Relaxed crystal structures

Sm3IrO7 (P212121), relaxed in r2SCAN:
{"group": "P2_12_12_1", "cell": {"a": 10.745, "b": 7.5, "c": 7.401}, "sites": [["Sm", "4a", 0.2544, 0.0367, -0.0095], ["Sm", "4a", 0.4787, 0.3053, 0.2531], ["Sm", "4a", 0.0326, 0.2939, 0.2518], ["Ir", "4a", 0.249, 0.4991, 0.0022], ["O", "4a", 0.3786, 0.3226, 0.9599], ["O", "4a", 0.128, 0.2951, 0.9619], ["O", "4a", 0.1099, 0.646, 0.048], ["O", "4a", 0.3726, 0.6919, 0.0401], ["O", "4a", 0.2511, 0.4016, 0.2525], ["O", "4a", 0.3831, 0.0352, 0.2517], ["O", "4a", 0.1172, 0.0098, 0.2399]]}

Sm5Ir2O12 (I41/a), relaxed in r2SCAN:
{"group": "I4_1/a", "origin": 2, "cell": {"a": 11.225, "c": 15.772}, "sites": [["Sm", "16f", 0.2043, 0.2274, 0.5343], ["Sm", "16f", 0.3051, 0.0287, 0.3648], ["Sm", "8e", 0, 0.25, 0.3488], ["Ir", "8c", 0, 0, 0], ["Ir", "8d", 0, 0, 0.5], ["O", "16f", 0.0944, 0.0764, 0.5946], ["O", "16f", 0.1114, 0.0723, 0.4243], ["O", "16f", 0.902, 0.1395, 0.4633], ["O", "16f", 0.3635, 0.1095, 0.5095], ["O", "16f", 0.6369, 0.1208, 0.5252], ["O", "16f", 0.4886, 0.9766, 0.6246]]}

LiSm9Ir4O24 (I41), relaxed in r2SCAN:
{"group": "I4_1", "cell": {"a": 11.266, "c": 15.74}, "sites": [["Li", "4a", 0, 0, 0.7301], ["Sm", "8b", 0.2061, 0.4775, 0.5356], ["Sm", "8b", 0.7916, 0.0215, 0.4646], ["Sm", "8b", 0.3002, 0.2715, 0.3649], ["Sm", "8b", 0.6994, 0.2276, 0.6366], ["Sm", "4a", 0, 0, 0.1038], ["Ir", "8b", 0, 0.25, -0.0007], ["Ir", "8b", 0.0008, 0.2529, 0.5], ["O", "8b", 0.0938, 0.3301, 0.5949], ["O", "8b", 0.9077, 0.1731, 0.4064], ["O", "8b", 0.1059, 0.331, 0.4196], ["O", "8b", 0.8875, 0.1939, 0.5755], ["O", "8b", 0.8961, 0.3909, 0.4623], ["O", "8b", 0.1147, 0.1283, 0.525], ["O", "8b", 0.354, 0.3483, 0.5057], ["O", "8b", 0.6452, 0.1526, 0.4959], ["O", "8b", 0.6309, 0.3758, 0.5237], ["O", "8b", 0.3747, 0.1253, 0.4801], ["O", "8b", 0.4895, 0.226, 0.6195], ["O", "8b", 0.5114, 0.2781, 0.3803]]}

Sm2IrO6 (I41/a), relaxed in r2SCAN:
{"group": "I4_1/a", "origin": 2, "cell": {"a": 11.21, "c": 15.777}, "sites": [["Sm", "16f", 0.2214, 0.232, 0.5375], ["Sm", "16f", 0.3012, 0.0224, 0.3632], ["Ir", "8c", 0, 0, 0], ["Ir", "8d", 0, 0, 0.5], ["O", "16f", 0.0921, 0.0811, 0.59], ["O", "16f", 0.1092, 0.0604, 0.4192], ["O", "16f", 0.8908, 0.1263, 0.4768], ["O", "16f", 0.3566, 0.0946, 0.502], ["O", "16f", 0.625, 0.1203, 0.52], ["O", "16f", 0.4877, 0.9735, 0.6198]]}

Sm7Ir3O18 (P-1), relaxed in r2SCAN:
{"group": "P-1", "cell": {"a": 5.459, "b": 8.033, "c": 17.782, "alpha": 89.6, "beta": 89.91, "gamma": 88.27}, "sites": [["Sm", "1a", 0, 0, 0], ["Sm", "1h", 0.5, 0.5, 0.5], ["Sm", "2i", 0.0207, 0.7849, 0.5335], ["Sm", "2i", 0.0456, 0.7504, 0.1973], ["Sm", "2i", 0.05, 0.7006, 0.8572], ["Sm", "2i", 0.4518, 0.7961, 0.3555], ["Sm", "2i", 0.4628, 0.7172, 0.7019], ["Sm", "2i", 0.4773, 0.7104, 0.034], ["Ir", "1c", 0, 0.5, 0], ["Ir", "1f", 0.5, 0, 0.5], ["Ir", "2i", 0.0101, 0.5202, 0.3393], ["Ir", "2i", 0.494, 0.9812, 0.8387], ["O", "2i", 0.1274, 0.2662, 0.0187], ["O", "2i", 0.1365, 0.2657, 0.6787], ["O", "2i", 0.1441, 0.5659, 0.0977], ["O", "2i", 0.1504, 0.5483, 0.7556], ["O", "2i", 0.162, 0.3043, 0.3558], ["O", "2i", 0.1734, 0.6056, 0.4326], ["O", "2i", 0.1924, 0.9592, 0.4433], ["O", "2i", 0.2236, 0.9048, 0.7785], ["O", "2i", 0.2295, 0.9229, 0.1025], ["O", "2i", 0.2756, 0.5725, 0.6028], ["O", "2i", 0.3052, 0.5796, 0.2815], ["O", "2i", 0.3111, 0.5395, 0.9423], ["O", "2i", 0.3278, 0.1918, 0.8568], ["O", "2i", 0.3282, 0.8927, 0.931], ["O", "2i", 0.3405, 0.934, 0.2505], ["O", "2i", 0.3485, 0.2305, 0.1791], ["O", "2i", 0.3631, 0.9254, 0.5942], ["O", "2i", 0.3704, 0.2325, 0.5205]]}
